Relaxed surfaces of O3Ti3C2Mg2 (R-3m)

Miller indices refer to the conventional cell with roughly a = 3.0 Å, c = 73.7 Å. A slab's termination, or an adsorbate's site, needn't be the most stable one. Unless it was free, the lattice is the bulk crystal's, which may come from another functional.

A (0 1 -1 20) slab (20 C, 20 Mg, 30 O and 30 Ti atoms), relaxed in r2SCAN:
100
Lattice="3.0296 0 0 0 30.2663 0 0 0 23.4474" pbc="T T F"
C 1.515 4.372 7.33
C 1.515 7.518 7.334
C 1.515 13.577 7.278
C 1.515 16.728 7.303
O 1.515 10.509 7.425
O 1.515 1.279 7.497
Ti 0 2.993 7.534
Ti 0 5.942 7.487
Ti 0 8.879 7.525
Ti 0 12.19 7.471
Ti 0 15.142 7.451
Ti 0 18.058 7.538
O 1.515 19.747 7.525
Mg 0 21.205 7.55
O 1.515 22.691 7.528
O 1.515 25.649 7.541
O 1.515 28.605 7.536
Mg 0 30.103 7.547
Mg 0 24.172 7.57
Mg 0 27.136 7.575
Ti 1.515 7.386 9.51
O 0 9.012 9.541
C 0 12.072 9.501
Ti 1.515 13.637 9.539
C 0 15.153 9.527
Ti 1.515 16.564 9.491
C 0 2.884 9.56
Ti 1.515 4.45 9.591
C 0 5.973 9.572
Ti 1.515 10.687 9.605
O 0 18.228 9.592
Mg 1.515 19.729 9.603
O 0 21.19 9.634
Mg 1.515 22.68 9.628
Mg 1.515 25.649 9.642
Mg 1.515 28.627 9.636
O 0 30.084 9.624
Ti 1.515 1.497 9.678
O 0 24.163 9.653
O 0 27.132 9.664
Ti 0 5.896 11.631
Ti 0 15.066 11.583
C 1.515 1.378 11.737
O 1.515 7.523 11.724
C 1.515 10.553 11.681
Ti 0 12.107 11.693
C 1.515 13.668 11.71
O 1.515 16.728 11.699
Mg 0 18.192 11.705
O 1.515 19.672 11.693
Mg 0 21.171 11.716
O 1.515 22.656 11.724
Mg 0 24.14 11.731
Mg 0 27.12 11.743
O 1.515 28.584 11.749
Ti 0 2.939 11.754
C 1.515 4.493 11.766
Ti 0 9.15 11.816
O 1.515 25.639 11.755
Ti 0 30.246 11.864
Ti 1.515 4.358 13.843
Ti 1.515 13.549 13.769
O 0 15.228 13.824
Mg 1.515 16.685 13.811
O 0 18.179 13.784
Mg 1.515 19.663 13.805
O 0 21.149 13.795
Mg 1.515 22.631 13.819
O 0 24.122 13.813
Mg 1.515 25.582 13.844
Ti 1.515 1.408 13.909
C 0 2.974 13.946
O 0 6.034 13.906
Ti 1.515 7.659 13.937
C 0 9.072 13.875
Ti 1.515 10.595 13.856
C 0 12.162 13.887
O 0 27.083 13.856
C 0 30.158 13.92
Ti 1.515 28.748 13.956
Ti 0 6.167 15.922
Ti 0 12.052 15.913
Mg 0 15.209 15.9
O 1.515 16.706 15.912
Mg 0 18.176 15.872
O 1.515 19.662 15.906
Mg 0 21.139 15.877
O 1.515 22.621 15.92
Mg 0 24.106 15.898
O 1.515 25.565 15.922
Ti 0 27.253 15.91
Ti 0 2.856 15.976
O 1.515 4.536 16.023
Ti 0 9.104 15.96
O 1.515 13.767 15.95
Ti 0 30.17 15.997
C 1.515 7.528 16.114
C 1.515 10.674 16.117
C 1.515 28.584 16.145
C 1.515 1.468 16.17

A (0001) slab (8 C, 8 Mg, 12 O and 12 Ti atoms), relaxed in r2SCAN:
40
Lattice="3.0296 0 0 0 5.2474 0 0 0 39.4004" pbc="T T F"
O 0 5.14 7.61
Ti 1.515 0.777 8.613
Ti 0 3.575 8.721
C 0 1.737 9.769
C 1.515 4.365 9.834
Ti 0 0.015 11.119
Ti 1.515 2.594 11.084
C 1.515 0.873 12.391
C 0 3.492 12.391
Ti 0 1.746 13.478
Ti 1.515 4.37 13.481
O 1.515 2.626 14.902
O 0 5.247 14.906
Mg 1.515 0.875 16.08
Mg 0 3.499 16.081
O 0 1.75 17.288
O 1.515 4.373 17.289
Mg 0 0 18.494
Mg 1.515 2.624 18.494
O 1.515 0.875 19.7
O 0 3.498 19.7
Mg 0 1.749 20.906
Mg 1.515 4.373 20.906
O 1.515 2.624 22.112
O 0 5.247 22.113
Mg 1.515 0.874 23.32
Mg 0 3.498 23.319
O 0 1.75 24.494
O 1.515 4.37 24.499
Ti 0 0.003 25.922
Ti 1.515 2.626 25.919
C 1.515 0.876 27.009
C 0 3.504 27.009
Ti 0 1.735 28.281
Ti 1.515 4.403 28.316
C 0 0.012 29.632
C 1.515 2.632 29.566
Ti 0 3.421 30.679
Ti 1.515 0.972 30.787
O 0 1.857 31.79
